Relaxed structures from a DFT study of N on O's site in amorphous InGaZnO4 of low density (4.75 g/cm³)

They can include metastable forms and reference structures, such as a clean host or a free molecule. Learned potentials proposed many of the starting structures, and made any amorphous part.

A periodic cell (Ga24In24NO95Zn24, charge +1), relaxed in r2SCAN:
168
Lattice="13.7357 0 0 0 13.7357 0 0 0 13.7357" pbc="T T T"
O 12.192 10.053 0.011
Ga 9.711 1.813 0.112
O 13.034 3.143 0.119
O 4.638 4.906 0.119
O 9.166 9.552 0.119
Ga 13.084 11.643 0.139
O 7.885 1.233 0.21
Ga 9.279 5.016 0.237
O 6.608 7.436 0.312
O 9.09 12.441 0.302
Ga 6.253 5.659 0.526
Zn 2.731 9.361 0.488
O 6.358 11.837 0.745
O 10.161 3.483 0.819
Zn 5.198 8.452 0.891
O 0.979 11.603 0.95
O 11.939 12.881 0.863
In 1.346 3.231 1.047
O 1.813 5.357 0.973
Zn 8.314 8.047 1.024
In 4.268 1.885 1.093
O 0.969 8.898 1.181
O 3.987 13.504 1.383
Ga 11.965 3.789 1.507
O 9.15 6.364 1.465
In 8.314 10.933 1.515
Zn 2.023 13.241 1.452
O 0.611 0.935 1.563
In 0.089 6.288 1.577
O 11.733 5.608 1.727
O 4.159 9.615 1.907
O 9.855 0.986 1.955
Zn 7.865 0.867 2.194
Ga 10.702 13.151 2.237
O 2.819 2.72 2.395
O 6.411 5.422 2.36
O 0.061 4.117 2.451
Zn 5.442 12.323 2.499
O 7.793 9.235 2.562
In 0.915 10.449 2.765
O 5.366 2.66 2.854
O 8.15 2.716 2.873
Ga 10.342 6.094 2.851
O 9.778 11.694 2.885
O 11.629 2.733 2.999
Ga 6.768 3.811 3.147
O 6.615 13.669 3.192
Zn 0.054 0.073 3.336
Zn 3.767 3.974 3.332
O 0.018 7.094 3.402
O 1.515 12.524 3.397
Ga 9.861 2.75 3.494
O 12.741 10.175 3.517
O 11.954 13.154 3.641
Ga 4.036 9.627 3.737
O 10.552 7.617 3.833
Zn 12.374 8.356 3.817
O 9.772 4.703 3.985
In 5.936 6.613 4.036
O 4.582 11.402 3.975
In 13.33 3.104 4.139
Zn 8.78 8.654 4.08
Zn 5.575 1.115 4.221
O 2.227 9.825 4.301
O 4.252 5.379 4.354
In 11.147 11.153 4.366
O 4.616 8.118 4.615
O 7.847 7.022 4.659
O 3.794 0.632 4.935
O 6.867 4.548 4.898
In 3.01 12.447 4.867
O 13.582 1.256 4.986
O 9.987 1.65 4.984
Ga 0 6.364 5.083
Zn 11.521 0.439 5.224
Ga 8.605 5.399 5.287
O 13.186 4.629 5.45
O 9.895 9.696 5.46
Zn 3.503 6.657 5.581
O 1.618 6.545 5.805
O 12.686 7.72 5.766
O 5.736 1.976 6.032
Zn 1.863 9.774 6.201
O 11.234 12.093 6.193
In 10.752 7.885 6.272
Ga 6.638 3.5 6.443
Ga 3.868 1.596 6.489
O 2.475 11.564 6.64
O 8.494 3.825 6.706
O 9.536 6.295 6.658
Zn 0.341 0.922 6.847
In 9.781 2.217 6.935
O 11.492 0.896 7.188
Zn 10.234 10.653 7.216
Zn 13.114 4.043 7.256
O 2.385 0.687 7.373
O 3.466 3.024 7.522
O 3.648 6.404 7.537
O 11.175 3.695 7.743
O 1.384 8.866 7.734
O 13.629 12.954 7.744
Ga 11.805 12.885 7.834
In 1.574 6.748 7.852
O 6.14 4.258 8.008
O 10.806 9.004 8.068
O 0.027 2.397 8.195
In 9.716 5.131 8.308
O 13.579 5.566 8.333
In 1.867 12.582 8.373
In 4.145 4.743 8.584
O 10.399 11.934 8.666
O 9.577 1.746 9.005
In 2.084 2.242 8.979
In 11.76 2.019 9.096
O 2.253 4.309 9.538
O 11.084 6.344 9.547
Ga 6.787 3.862 9.714
O 8.497 4.543 9.846
Ga 12.525 5.239 9.788
In 1.543 9.242 9.762
O 11.787 0.025 9.917
O 1.745 7.194 9.91
In 11.538 8.437 9.853
O 2.148 11.216 9.895
O 1.552 0.343 10.015
O 6.814 2.05 10.274
Ga 10.287 12.602 10.343
Ga 8.575 1.482 10.501
O 11.739 3.602 10.498
O 5.24 4.507 10.463
O 13.268 9.617 10.534
Zn 13.514 0.051 10.717
Ga 1.61 5.577 10.725
O 3.542 1.971 10.755
O 8.804 13.469 11.089
Zn 5.289 1.144 11.2
Zn 9.87 4.108 11.199
O 13.612 5.25 11.282
N 0.56 9.583 11.721
O 10.67 11.446 11.735
O 10.875 8.375 11.77
Ga 2.198 1.181 11.856
O 0.322 1.693 11.87
Zn 13.141 3.465 11.946
In 1.676 11.563 11.938
O 5.73 13.175 11.947
O 8.988 2.557 11.995
In 4.09 3.717 12.042
O 2.735 5.285 12.077
O 13.54 12.714 12.402
O 10.234 5.441 12.49
Zn 11.492 6.75 12.691
O 2.633 13.324 12.651
Ga 10.565 9.88 12.765
O 11.095 1.032 12.908
O 3.3 10.668 12.932
O 5.359 2.238 12.998
Zn 7.188 2.799 12.964
Zn 10.632 12.903 13.013
In 7.497 13.103 12.963
O 2.659 2.428 13.316
Ga 13.639 8.862 13.372
In 4.456 12.296 13.365
O 7.548 4.586 13.526
O 13.091 7.144 13.533
In 13.055 0.913 13.651
Ga 3.149 6.048 13.694
O 3.634 7.744 13.687

A periodic cell (Ga24In24NO95Zn24, charge +1), relaxed in HSE06:
168
Lattice="13.7357 0 0 0 13.7357 0 0 0 13.7357" pbc="T T T"
Ga 9.722 1.797 0.119
O 13.035 3.13 0.125
O 4.628 4.919 0.114
O 9.173 9.548 0.102
Ga 13.103 11.639 0.141
O 7.896 1.216 0.205
Ga 9.274 5.004 0.238
O 6.602 7.417 0.301
O 9.081 12.414 0.27
Ga 6.247 5.648 0.533
Zn 2.719 9.363 0.496
O 6.357 11.836 0.734
O 10.167 3.475 0.8
Zn 5.167 8.437 0.82
O 1.779 5.362 0.942
O 11.95 12.87 0.855
In 1.348 3.234 1.039
Zn 8.303 8.045 1.007
O 0.97 11.606 0.996
In 4.259 1.879 1.082
O 0.95 8.923 1.178
O 3.983 13.509 1.361
Ga 11.955 3.775 1.504
O 9.151 6.36 1.455
In 8.336 10.923 1.497
Zn 2.022 13.234 1.501
O 0.602 0.925 1.57
In 0.062 6.272 1.57
O 11.724 5.588 1.745
O 9.87 0.959 1.931
O 4.152 9.57 1.901
Zn 7.895 0.873 2.207
Ga 10.723 13.141 2.233
O 2.829 2.73 2.367
O 0.059 4.093 2.441
O 6.391 5.415 2.37
O 7.809 9.245 2.544
Zn 5.465 12.325 2.493
Ga 10.332 6.105 2.847
In 0.899 10.449 2.789
O 5.374 2.649 2.853
O 8.17 2.734 2.871
O 9.799 11.682 2.866
O 11.601 2.771 3.027
Ga 6.77 3.806 3.151
O 6.634 13.67 3.194
Zn 3.789 3.96 3.329
Zn 0.058 0.073 3.361
O 13.723 7.073 3.39
O 1.521 12.524 3.434
Ga 9.849 2.816 3.554
O 12.74 10.171 3.559
Ga 4.033 9.612 3.722
O 11.949 13.155 3.65
O 10.524 7.628 3.819
Zn 12.352 8.345 3.821
O 9.758 4.739 4.013
In 5.922 6.599 4.046
O 4.581 11.387 3.954
In 13.32 3.116 4.134
Zn 8.754 8.654 4.085
Zn 5.594 1.101 4.238
O 2.229 9.828 4.297
O 4.251 5.367 4.364
In 11.139 11.157 4.37
O 4.62 8.11 4.604
O 7.812 7.027 4.686
O 6.87 4.533 4.902
In 3.034 12.425 4.873
O 3.821 0.6 4.963
O 13.568 1.281 4.983
O 9.969 1.683 5.011
Ga 0.011 6.378 5.083
Zn 11.495 0.456 5.218
Ga 8.586 5.42 5.314
O 13.289 4.622 5.458
O 9.885 9.701 5.465
Zn 3.493 6.647 5.577
O 1.608 6.682 5.804
O 12.639 7.686 5.757
O 5.752 1.963 6.052
Zn 1.872 9.777 6.213
O 11.207 12.103 6.185
In 10.73 7.905 6.285
Ga 3.886 1.569 6.509
Ga 6.644 3.494 6.451
O 2.49 11.568 6.646
O 8.495 3.836 6.714
O 9.523 6.316 6.681
Zn 0.34 0.926 6.845
In 9.783 2.239 6.958
O 11.487 0.907 7.19
Zn 10.205 10.669 7.222
Zn 13.13 4.054 7.265
O 2.385 0.678 7.375
O 3.486 2.991 7.541
O 3.628 6.359 7.533
O 11.179 3.714 7.744
O 13.624 12.945 7.723
O 1.393 8.877 7.761
Ga 11.802 12.895 7.816
In 1.583 6.769 7.855
O 6.138 4.253 8.009
O 10.802 9.018 8.073
O 0.027 2.397 8.197
In 9.735 5.152 8.317
O 13.608 5.569 8.345
In 1.854 12.58 8.367
In 4.146 4.72 8.586
O 10.404 11.956 8.662
O 9.586 1.763 9.007
In 2.087 2.228 8.976
In 11.766 2.027 9.09
O 2.265 4.285 9.532
O 11.116 6.36 9.541
Ga 6.795 3.872 9.709
O 8.506 4.555 9.833
Ga 12.544 5.244 9.792
In 11.536 8.452 9.846
In 1.555 9.232 9.78
O 11.792 0.046 9.916
O 1.775 7.189 9.912
O 2.135 11.211 9.885
O 1.544 0.351 9.996
O 6.822 2.059 10.265
Ga 10.293 12.622 10.334
Ga 8.576 1.486 10.497
O 11.749 3.609 10.487
O 5.243 4.498 10.459
O 13.281 9.59 10.543
Zn 13.515 0.048 10.732
Ga 1.627 5.563 10.706
O 3.542 1.969 10.761
O 8.806 13.475 11.074
Zn 5.294 1.143 11.188
Zn 9.87 4.108 11.201
O 13.637 5.233 11.273
O 10.856 8.401 11.744
N 0.543 9.577 11.71
O 10.677 11.463 11.72
Ga 2.202 1.177 11.855
O 0.329 1.679 11.886
Zn 13.145 3.456 11.947
In 1.69 11.552 11.921
O 5.739 13.176 11.949
O 8.991 2.552 11.989
In 4.098 3.71 12.04
O 2.739 5.257 12.065
O 13.572 12.701 12.41
O 10.219 5.446 12.494
O 2.658 13.309 12.596
Zn 11.443 6.791 12.693
Ga 10.562 9.902 12.747
O 11.11 1.028 12.918
O 3.296 10.68 12.942
O 5.355 2.243 13.004
Zn 7.196 2.785 12.975
Zn 10.636 12.902 13.021
In 7.495 13.097 12.962
O 2.656 2.419 13.318
Ga 13.631 8.861 13.37
In 4.455 12.303 13.352
O 7.542 4.57 13.551
O 13.049 7.157 13.553
O 3.593 7.742 13.642
In 13.065 0.905 13.657
Ga 3.131 6.041 13.673
O 12.192 10.064 13.724

A periodic cell (Ga24In24NO95Zn24, net moment 1 μB), relaxed in r2SCAN:
168
Lattice="13.7357 0 0 0 13.7357 0 0 0 13.7357" pbc="T T T"
O 4.643 4.994 0.047
O 12.253 10.086 0.003
Ga 9.719 1.866 0.072
O 13.07 3.237 0.058
O 7.902 1.26 0.224
Ga 9.309 5.071 0.191
O 9.204 9.603 0.17
Ga 13.147 11.69 0.177
O 6.59 7.473 0.288
O 9.129 12.471 0.289
Ga 6.266 5.69 0.509
Zn 2.696 9.439 0.52
O 10.178 3.527 0.796
Zn 5.143 8.469 0.821
O 6.408 11.911 0.782
O 11.975 12.907 0.888
In 1.359 3.313 1.007
Zn 8.295 8.091 1.004
O 1.028 11.596 1.013
In 4.252 1.898 1.098
O 1.883 5.437 1.118
O 9.128 6.399 1.441
O 1.003 8.88 1.403
O 4 13.529 1.435
O 0.621 0.959 1.546
Ga 11.988 3.827 1.477
In 8.324 10.994 1.528
Zn 2.035 13.261 1.52
O 11.724 5.636 1.743
In 0.104 6.304 1.704
O 4.152 9.613 1.909
O 9.884 1.049 1.97
Zn 7.875 0.883 2.186
O 6.371 5.423 2.346
Ga 10.741 13.214 2.254
O 2.787 2.731 2.382
O 0.061 4.148 2.432
O 7.726 9.284 2.52
Zn 5.477 12.352 2.542
O 8.133 2.736 2.849
Ga 10.31 6.102 2.833
O 5.334 2.67 2.863
In 0.897 10.5 2.871
O 9.776 11.774 2.882
O 11.655 2.807 3.009
Ga 6.744 3.814 3.135
O 6.654 13.694 3.227
Zn 0.071 0.186 3.34
Zn 3.722 3.999 3.302
Ga 9.864 2.733 3.433
O 13.639 7.047 3.547
O 12.703 10.176 3.545
O 1.492 12.579 3.455
Ga 4.054 9.655 3.733
O 11.986 13.179 3.668
O 10.481 7.626 3.821
O 9.741 4.698 3.949
Zn 12.302 8.366 3.882
In 5.905 6.612 4.03
Zn 8.702 8.673 4.016
O 4.617 11.418 3.987
Zn 5.552 1.113 4.22
In 13.305 3.276 4.197
O 4.177 5.422 4.304
O 2.272 9.937 4.362
In 11.111 11.18 4.368
O 7.821 7.013 4.63
O 4.627 8.144 4.601
O 3.781 0.592 4.926
O 9.993 1.642 4.931
O 6.817 4.539 4.899
In 3.002 12.392 4.91
O 13.573 1.377 4.972
Zn 11.592 0.544 5.194
Ga 8.563 5.362 5.25
Ga 0.008 6.541 5.317
O 9.778 9.737 5.354
Zn 3.408 6.712 5.474
O 13.513 4.716 5.59
O 1.613 7.238 5.817
O 12.498 7.792 5.868
O 5.707 1.945 6.035
In 10.511 7.897 6.212
O 11.146 12.016 6.228
Zn 1.875 9.7 6.272
Ga 6.622 3.457 6.447
Ga 3.836 1.543 6.487
O 9.484 6.189 6.63
O 8.472 3.726 6.672
O 2.534 11.516 6.697
Zn 0.351 0.938 6.824
In 9.776 2.138 6.903
O 11.487 0.848 7.161
Zn 10.039 10.688 7.179
O 2.363 0.636 7.362
Zn 13.175 4.11 7.416
O 3.659 6.301 7.408
O 3.448 2.975 7.52
O 11.219 3.616 7.642
O 13.614 12.933 7.63
Ga 11.796 12.842 7.811
In 1.761 6.977 7.916
O 1.424 9.034 7.948
O 6.125 4.229 8.006
O 10.08 8.959 8.005
O 0.005 5.787 8.146
O 0.05 2.39 8.198
In 9.749 4.985 8.263
In 1.79 12.505 8.374
In 4.125 4.696 8.56
O 10.428 11.872 8.707
O 9.563 1.678 8.959
In 2.082 2.2 8.987
In 11.77 2.017 9.091
O 10.945 6.258 9.444
O 2.282 4.264 9.574
Ga 12.795 6.248 9.627
Ga 6.78 3.865 9.718
O 8.498 4.496 9.83
O 12.904 8.11 9.831
In 10.852 8.374 9.75
O 11.843 13.718 9.883
O 1.588 0.325 10.011
O 1.937 7.195 10.015
In 1.021 9.136 9.994
O 1.638 11.194 9.957
O 6.82 2.056 10.284
Ga 10.327 12.632 10.347
Ga 8.603 1.53 10.496
O 5.225 4.527 10.456
O 11.597 3.313 10.639
Zn 13.55 0.053 10.728
Ga 1.611 5.551 10.722
O 3.567 1.977 10.767
O 13.531 5.344 11.085
O 8.847 13.505 11.092
Zn 5.306 1.166 11.219
Zn 9.944 4.137 11.17
O 10.732 11.467 11.744
O 0.361 1.732 11.846
Zn 13.056 3.55 11.818
O 10.763 8.417 11.779
Ga 2.214 1.209 11.865
O 8.97 2.588 12.012
In 4.077 3.741 12.039
In 1.788 11.614 11.993
O 5.775 13.202 11.958
N 0.84 9.637 12.115
O 2.55 5.155 12.199
O 13.605 12.745 12.443
O 10.266 5.516 12.455
Zn 11.579 6.803 12.626
O 2.717 13.372 12.662
Ga 10.59 9.921 12.799
O 11.116 1.047 12.933
In 7.558 13.149 12.941
O 5.364 2.276 13.019
Zn 7.192 2.832 12.965
O 3.424 10.717 12.991
Zn 10.691 12.919 13.033
O 2.679 2.436 13.335
In 4.531 12.357 13.423
O 7.566 4.626 13.513
In 13.089 0.99 13.619
O 13.119 7.152 13.616
O 3.552 7.806 13.62
Ga 13.7 8.86 13.591
Ga 3.115 6.093 13.687

A periodic cell (Ga24In24NO95Zn24, net moment 1 μB), relaxed in HSE06:
168
Lattice="13.7357 0 0 0 13.7357 0 0 0 13.7357" pbc="T T T"
O 4.632 5.009 0.047
Ga 9.725 1.852 0.084
O 13.074 3.226 0.069
O 9.215 9.603 0.147
O 7.911 1.244 0.224
Ga 9.3 5.06 0.195
Ga 13.167 11.691 0.178
O 6.588 7.46 0.28
O 9.124 12.453 0.265
Ga 6.26 5.685 0.516
Zn 2.696 9.448 0.543
O 10.181 3.521 0.783
Zn 5.122 8.461 0.762
O 6.413 11.908 0.774
O 11.984 12.896 0.882
In 1.361 3.323 1.001
Zn 8.292 8.092 0.983
In 4.242 1.899 1.09
O 1.833 5.445 1.057
O 1.02 11.598 1.056
O 9.137 6.399 1.431
O 0.989 8.908 1.402
O 3.996 13.539 1.41
Ga 11.98 3.815 1.476
In 8.347 10.985 1.507
O 0.614 0.942 1.556
Zn 2.036 13.252 1.56
In 0.076 6.293 1.697
O 11.72 5.618 1.759
O 4.156 9.571 1.918
O 9.893 1.032 1.963
Zn 7.894 0.884 2.2
Ga 10.757 13.207 2.249
O 2.798 2.754 2.357
O 0.065 4.133 2.432
O 6.356 5.421 2.356
O 7.755 9.294 2.502
Zn 5.498 12.349 2.538
O 8.144 2.748 2.843
Ga 10.303 6.107 2.832
O 5.342 2.664 2.863
In 0.886 10.497 2.896
O 9.793 11.763 2.865
O 11.635 2.828 3.022
Ga 6.748 3.812 3.138
O 6.663 13.693 3.234
Zn 3.751 3.984 3.313
Zn 0.072 0.174 3.361
Ga 9.854 2.772 3.468
O 13.631 7.039 3.534
O 1.501 12.574 3.488
O 12.704 10.176 3.583
Ga 4.05 9.641 3.734
O 11.978 13.18 3.674
O 10.468 7.626 3.817
Zn 12.295 8.357 3.889
O 9.725 4.718 3.96
In 5.895 6.602 4.041
Zn 8.686 8.672 4.021
O 4.61 11.408 3.974
Zn 5.568 1.108 4.239
In 13.297 3.275 4.188
O 4.191 5.408 4.327
O 2.271 9.933 4.371
In 11.102 11.181 4.369
O 7.796 7.014 4.647
O 4.63 8.136 4.604
O 6.829 4.523 4.903
In 3.027 12.393 4.914
O 3.799 0.583 4.95
O 13.563 1.391 4.97
O 9.98 1.671 4.952
Zn 11.575 0.564 5.184
Ga 8.552 5.376 5.264
Ga 13.731 6.521 5.301
O 9.776 9.733 5.356
Zn 3.419 6.699 5.496
O 13.469 4.704 5.579
O 1.605 7.16 5.821
O 12.478 7.76 5.859
O 5.721 1.937 6.058
In 10.505 7.905 6.215
O 11.13 12.014 6.22
Zn 1.896 9.751 6.297
Ga 3.85 1.536 6.505
Ga 6.631 3.454 6.455
O 9.477 6.203 6.641
O 8.475 3.731 6.683
O 2.556 11.553 6.71
Zn 0.34 0.948 6.831
In 9.776 2.15 6.922
O 11.484 0.854 7.16
Zn 10.013 10.697 7.181
O 2.362 0.649 7.368
Zn 13.163 4.116 7.415
O 3.664 6.307 7.438
O 3.464 2.969 7.531
O 13.61 12.928 7.618
O 11.204 3.621 7.664
Ga 11.792 12.846 7.79
In 1.758 6.971 7.908
O 1.43 9.022 7.938
O 6.125 4.228 8.007
O 10.09 8.962 8.005
O 0.043 2.395 8.203
O 0.012 5.782 8.155
In 9.752 5.002 8.267
In 1.782 12.529 8.379
In 4.132 4.693 8.561
O 10.43 11.891 8.698
O 9.561 1.669 8.958
In 2.08 2.208 8.979
In 11.764 2.017 9.095
O 10.961 6.263 9.438
O 2.289 4.262 9.554
Ga 12.81 6.255 9.632
Ga 6.785 3.869 9.713
In 10.861 8.365 9.735
O 8.505 4.496 9.82
O 12.906 8.117 9.825
O 1.646 11.192 9.941
O 11.847 13.731 9.886
O 1.577 0.345 9.992
O 1.918 7.196 10.002
In 1.023 9.136 9.979
O 6.823 2.06 10.274
Ga 10.33 12.646 10.335
Ga 8.599 1.525 10.492
O 5.23 4.52 10.453
O 11.596 3.298 10.645
Zn 13.55 0.052 10.745
Ga 1.621 5.544 10.701
O 3.563 1.986 10.772
O 13.55 5.331 11.072
O 8.848 13.505 11.083
Zn 5.305 1.166 11.208
Zn 9.943 4.128 11.179
O 10.739 11.485 11.729
Zn 13.056 3.544 11.821
O 10.748 8.44 11.751
Ga 2.218 1.211 11.863
O 0.366 1.718 11.867
O 8.966 2.575 12.011
In 4.088 3.741 12.039
In 1.813 11.602 11.971
O 5.789 13.206 11.961
N 0.843 9.636 12.102
O 2.581 5.159 12.163
O 10.249 5.517 12.463
O 13.641 12.736 12.451
Zn 11.526 6.841 12.644
O 2.75 13.36 12.597
Ga 10.594 9.94 12.775
In 7.561 13.145 12.938
O 11.131 1.046 12.955
O 5.359 2.283 13.026
Zn 7.198 2.818 12.981
O 3.426 10.732 13.009
Zn 10.698 12.919 13.037
O 2.673 2.437 13.336
In 4.537 12.368 13.41
O 7.557 4.612 13.54
In 13.1 0.985 13.63
O 13.075 7.178 13.639
O 3.52 7.809 13.596
Ga 13.697 8.868 13.59
Ga 3.101 6.095 13.661
O 12.26 10.101 13.71

A periodic cell (Ga24In24NO95Zn24, charge -1), relaxed in r2SCAN:
168
Lattice="13.7357 0 0 0 13.7357 0 0 0 13.7357" pbc="T T T"
Ga 3.141 6.058 0.021
O 3.69 7.756 0.044
Ga 9.72 1.881 0.11
O 13.067 3.236 0.057
O 4.655 4.968 0.096
Ga 9.303 5.098 0.225
O 9.184 9.623 0.165
Ga 13.13 11.657 0.159
O 7.903 1.287 0.264
O 9.164 12.517 0.328
O 6.526 7.534 0.416
Ga 6.25 5.739 0.555
O 10.176 3.55 0.82
O 6.457 11.914 0.752
O 1.033 11.499 0.944
O 11.985 12.89 0.895
In 1.349 3.35 1.014
Zn 8.283 8.117 1.025
Zn 5.158 8.666 0.987
In 4.234 1.864 1.109
O 1.852 5.476 1.139
Zn 2.028 13.196 1.433
O 4.015 13.486 1.423
O 0.636 0.928 1.532
Ga 12.018 3.88 1.484
O 9.124 6.43 1.472
O 0.672 8.657 1.519
In 8.341 11.017 1.536
O 11.721 5.694 1.677
In 0.103 6.487 1.679
O 9.886 1.057 2.003
O 4.384 10 1.962
Zn 7.864 0.86 2.222
Ga 10.746 13.211 2.252
O 2.781 2.744 2.377
O 0.052 4.168 2.425
O 6.364 5.406 2.379
O 7.747 9.317 2.545
Zn 5.44 12.213 2.543
Ga 10.351 6.132 2.837
In 0.957 10.364 2.766
O 5.325 2.646 2.879
O 8.124 2.714 2.89
O 9.803 11.765 2.898
O 11.66 2.848 3.013
Ga 6.733 3.791 3.154
O 6.609 13.635 3.192
Zn 0.098 0.144 3.322
Zn 3.73 3.982 3.322
Ga 9.873 2.739 3.425
O 1.505 12.528 3.38
O 13.477 6.842 3.634
O 12.786 10.165 3.645
O 11.998 13.185 3.666
Ga 4.105 9.732 3.753
O 9.745 4.718 3.936
O 10.503 7.643 3.851
Zn 12.374 8.357 3.941
In 5.901 6.604 4.048
Zn 8.72 8.683 4.024
Zn 5.522 1.048 4.21
In 13.335 3.283 4.186
O 4.665 11.468 4.178
O 4.172 5.405 4.337
O 2.292 9.913 4.333
In 11.161 11.176 4.37
O 4.602 8.138 4.538
O 7.815 7.028 4.646
O 3.731 0.616 4.918
O 10.011 1.658 4.933
O 6.823 4.535 4.912
In 2.949 12.403 4.896
O 13.594 1.371 4.96
Zn 11.614 0.566 5.182
Ga 8.566 5.372 5.238
Ga 13.719 6.491 5.411
Zn 3.372 6.729 5.448
O 9.788 9.749 5.363
O 13.583 4.65 5.649
O 1.59 7.277 5.827
O 5.699 1.93 6.026
O 12.503 7.778 5.956
In 10.505 7.899 6.213
O 11.143 12.025 6.227
Zn 1.836 9.681 6.253
Ga 6.623 3.439 6.447
Ga 3.824 1.543 6.486
O 9.481 6.182 6.632
O 8.471 3.713 6.686
O 2.456 11.513 6.672
Zn 0.351 0.958 6.824
In 9.786 2.139 6.907
O 11.488 0.864 7.16
Zn 10.033 10.696 7.173
O 2.36 0.63 7.379
O 3.649 6.306 7.397
O 3.446 2.967 7.535
Zn 13.204 4.09 7.464
O 13.593 12.962 7.62
O 11.231 3.617 7.661
Ga 11.78 12.855 7.805
In 1.775 7.026 7.939
O 6.115 4.229 7.998
O 10.06 8.964 8.006
O 1.441 9.072 7.99
O 0.02 5.806 8.131
O 0.057 2.374 8.243
In 9.748 4.976 8.264
In 1.752 12.491 8.363
In 4.116 4.699 8.552
O 10.397 11.899 8.696
O 9.56 1.681 8.97
In 2.098 2.179 9.018
In 11.762 2.016 9.114
O 10.951 6.245 9.439
O 2.308 4.246 9.608
Ga 12.803 6.239 9.622
Ga 6.773 3.87 9.712
In 10.836 8.359 9.741
O 8.487 4.508 9.83
O 12.887 8.095 9.858
O 11.84 13.717 9.886
O 1.611 0.314 10.04
O 1.948 7.198 10.034
O 1.426 11.251 9.959
In 0.974 9.153 10.058
O 6.816 2.061 10.256
Ga 10.311 12.646 10.343
Ga 8.596 1.547 10.509
O 5.222 4.53 10.458
Zn 13.559 0.024 10.719
O 11.565 3.304 10.668
Ga 1.626 5.548 10.731
O 3.569 1.961 10.803
O 13.555 5.283 11.034
O 8.844 13.525 11.104
Zn 5.326 1.187 11.232
Zn 9.919 4.148 11.191
O 10.697 11.477 11.735
O 0.355 1.725 11.845
Zn 13.049 3.534 11.821
O 10.671 8.416 11.756
Ga 2.205 1.195 11.899
O 8.94 2.604 12.032
In 1.757 11.618 11.99
O 5.801 13.245 11.977
In 4.077 3.742 12.051
O 2.602 5.218 12.205
N 1.086 9.549 12.178
O 13.562 12.756 12.447
O 10.209 5.545 12.459
O 3.668 10.762 12.532
Zn 11.534 6.822 12.618
Ga 10.572 9.921 12.783
O 2.644 13.366 12.772
Zn 2.802 9.09 12.909
O 11.107 1.061 12.963
O 5.364 2.289 13.04
Zn 7.186 2.866 13.026
Zn 10.711 12.923 13.027
In 7.576 13.174 12.972
O 2.67 2.461 13.341
In 4.564 12.327 13.412
O 7.55 4.672 13.549
O 13.144 7.125 13.456
Ga 13.733 8.855 13.523
In 13.091 0.985 13.625
O 12.239 10.066 13.678
